Relaxed structures from a DFT study of Al(CH3)3 adsorbed on Al/Sc-terminated Al3Sc(111) precovered with 10.3 Sc per nm²

They can include metastable forms and reference structures, such as a clean host or a free molecule. Learned potentials proposed many of the starting structures, and made any amorphous part.

A slab (Al49C3H9Sc28), relaxed in rev-vdW-DF2 with the first 32 atoms held:
89
Lattice="11.5808 0 0 -5.7904 10.0292 0 0 0 27.5" pbc="T T F"
Sc 0 0 6
Al 2.895 0 6
Sc 5.79 0 6
Al 8.686 0 6
Al -1.448 2.507 6
Al 1.448 2.507 6
Al 4.343 2.507 6
Al 7.238 2.507 6
Sc -2.895 5.015 6
Al 0 5.015 6
Sc 2.895 5.015 6
Al 5.79 5.015 6
Al -4.343 7.522 6
Al -1.448 7.522 6
Al 1.448 7.522 6
Al 4.343 7.522 6
Al 1.448 0.836 8.364
Al 4.343 0.836 8.364
Al 7.238 0.836 8.364
Al 10.133 0.836 8.364
Sc 0 3.343 8.364
Al 2.895 3.343 8.364
Sc 5.79 3.343 8.364
Al 8.686 3.343 8.364
Al -1.448 5.85 8.364
Al 1.448 5.85 8.364
Al 4.343 5.85 8.364
Al 7.238 5.85 8.364
Sc -2.895 8.358 8.364
Al 0 8.358 8.364
Sc 2.895 8.358 8.364
Al 5.79 8.358 8.364
Sc 2.892 1.673 10.712
Al 5.785 1.684 10.74
Sc 8.68 1.673 10.714
Sc -0.005 6.691 10.714
Sc 5.784 6.69 10.742
Al -1.461 9.192 10.74
Al 1.449 9.193 10.739
Al -0.004 1.67 10.795
Al -1.459 4.186 10.791
Al 1.448 4.184 10.796
Al 4.311 4.185 10.754
Al 7.258 4.186 10.758
Al -2.892 6.666 10.758
Al 2.88 6.666 10.759
Al -4.364 9.218 10.754
Al 4.352 9.216 10.758
Al 5.78 4.887 12.988
Al -4.239 7.594 12.989
Al 4.223 7.591 12.988
Sc 5.779 0.006 13.075
Al -1.421 2.533 13.101
Al 1.408 2.53 13.099
Al 4.367 2.512 13.077
Al 7.197 2.511 13.074
Al -0.009 4.979 13.101
Al -1.472 7.555 13.074
Al 1.456 7.56 13.077
Al -2.888 10.006 13.079
Al 2.866 10.002 13.078
Sc 2.896 5.03 13.344
Sc 8.663 5.027 13.349
Sc 5.777 10.021 13.335
Sc 5.783 6.688 15.07
Sc 2.891 1.677 15.427
Sc 8.679 1.676 15.422
Sc -0.002 3.345 15.442
Sc 5.788 3.367 15.427
Sc -0.007 6.69 15.421
Sc -2.919 8.346 15.427
Sc 2.913 8.344 15.431
Sc 5.785 0.002 16.053
Sc 3.502 5.355 16.638
Sc 8.06 5.372 16.648
Sc 5.793 9.336 16.623
Al 5.775 6.701 17.829
H 4.028 4.637 18.79
H 7.528 4.643 18.796
C 4.13 5.75 18.829
C 7.42 5.755 18.836
H -3.141 6.21 18.777
H 3.107 6.199 18.762
C 5.777 8.607 18.818
H -4.894 9.257 18.765
H 4.874 9.264 18.755
H 4.444 5.955 19.864
H 7.097 5.956 19.87
H 5.77 8.24 19.857

A slab (Al49C3H9Sc28), relaxed in rev-vdW-DF2 with the first 32 atoms held:
89
Lattice="11.5808 0 0 -5.7904 10.0292 0 0 0 27.5" pbc="T T F"
Sc 0 0 6
Al 2.895 0 6
Sc 5.79 0 6
Al 8.686 0 6
Al -1.448 2.507 6
Al 1.448 2.507 6
Al 4.343 2.507 6
Al 7.238 2.507 6
Sc -2.895 5.015 6
Al 0 5.015 6
Sc 2.895 5.015 6
Al 5.79 5.015 6
Al -4.343 7.522 6
Al -1.448 7.522 6
Al 1.448 7.522 6
Al 4.343 7.522 6
Al 1.448 0.836 8.364
Al 4.343 0.836 8.364
Al 7.238 0.836 8.364
Al 10.133 0.836 8.364
Sc 0 3.343 8.364
Al 2.895 3.343 8.364
Sc 5.79 3.343 8.364
Al 8.686 3.343 8.364
Al -1.448 5.85 8.364
Al 1.448 5.85 8.364
Al 4.343 5.85 8.364
Al 7.238 5.85 8.364
Sc -2.895 8.358 8.364
Al 0 8.358 8.364
Sc 2.895 8.358 8.364
Al 5.79 8.358 8.364
Sc 2.889 1.676 10.742
Sc 8.681 1.676 10.714
Al -1.446 4.178 10.739
Al 7.225 4.177 10.74
Al -2.9 6.699 10.74
Sc -0.006 6.688 10.714
Sc 5.787 6.688 10.712
Al -0.015 1.652 10.759
Al 5.794 1.651 10.758
Al 1.457 4.201 10.759
Al 4.321 4.203 10.754
Al 2.891 6.685 10.795
Al -4.375 9.2 10.754
Al -1.428 9.201 10.758
Al 1.436 9.2 10.791
Al 4.342 9.198 10.796
Al 1.328 2.577 12.988
Al 4.447 2.58 12.989
Al -2.905 9.903 12.989
Al -1.438 2.547 13.078
Al 7.214 2.541 13.074
Al -0.029 4.988 13.078
Al 5.798 4.991 13.078
Sc 8.674 5.021 13.076
Al -4.319 7.527 13.078
Al -1.489 7.526 13.074
Al 1.474 7.548 13.101
Al 4.303 7.545 13.099
Al 2.886 9.994 13.101
Sc 0.001 0.017 13.343
Sc 5.768 0.013 13.349
Sc 2.881 5.006 13.338
Sc 2.888 1.676 15.071
Sc 8.679 1.676 15.421
Sc 0.019 3.333 15.432
Sc 5.767 3.333 15.428
Sc -0.007 6.691 15.421
Sc 5.785 6.69 15.428
Sc -2.898 8.383 15.428
Sc 2.893 8.358 15.442
Sc 8.68 5.017 16.054
Sc 0.608 0.346 16.636
Sc 5.163 0.363 16.649
Sc 2.901 4.327 16.625
Al 2.879 1.692 17.832
C 1.233 0.741 18.829
C 4.524 0.746 18.837
H 0.212 1.192 18.763
H 5.543 1.203 18.781
C 2.882 3.597 18.82
H 3.792 4.246 18.768
H 1.979 4.255 18.757
H -4.662 9.658 18.785
H -1.154 9.663 18.793
H 1.548 0.941 19.865
H 4.2 0.942 19.872
H 2.873 3.233 19.859
